Relaxed structures from a DFT study of the gas-phase reaction HfCl4 + SiH(NH2)3 → HfHCl3 + SiCl(NH2)3; second reactant: a molecular model of a hydride on nitride, surface modeled: silicon nitride

They can include metastable forms and fragments. Learned potentials proposed many of the starting structures.

The reactants' complex (4 Cl, 7 H, 1 Hf, 3 N and 1 Si atoms, singlet), relaxed in ωB97X-D3(BJ):
16
pbc="F F F"
Hf 0.339 1.747 -0.576
Cl -0.454 2.699 -2.579
Cl -1.822 1.449 0.518
Cl 1.133 3.499 0.784
Cl 2.465 0.92 -1.382
N -0.278 -0.432 -1.295
H -1.254 -0.464 -1.57
H 0.31 -0.696 -2.078
Si 0.089 -1.219 0.247
H 1.07 -2.303 0.044
N -1.282 -1.809 1.029
H -2.07 -1.227 1.265
H -1.372 -2.768 1.319
N 0.849 0.137 1.095
H 0.421 0.382 1.981
H 1.856 0.084 1.2
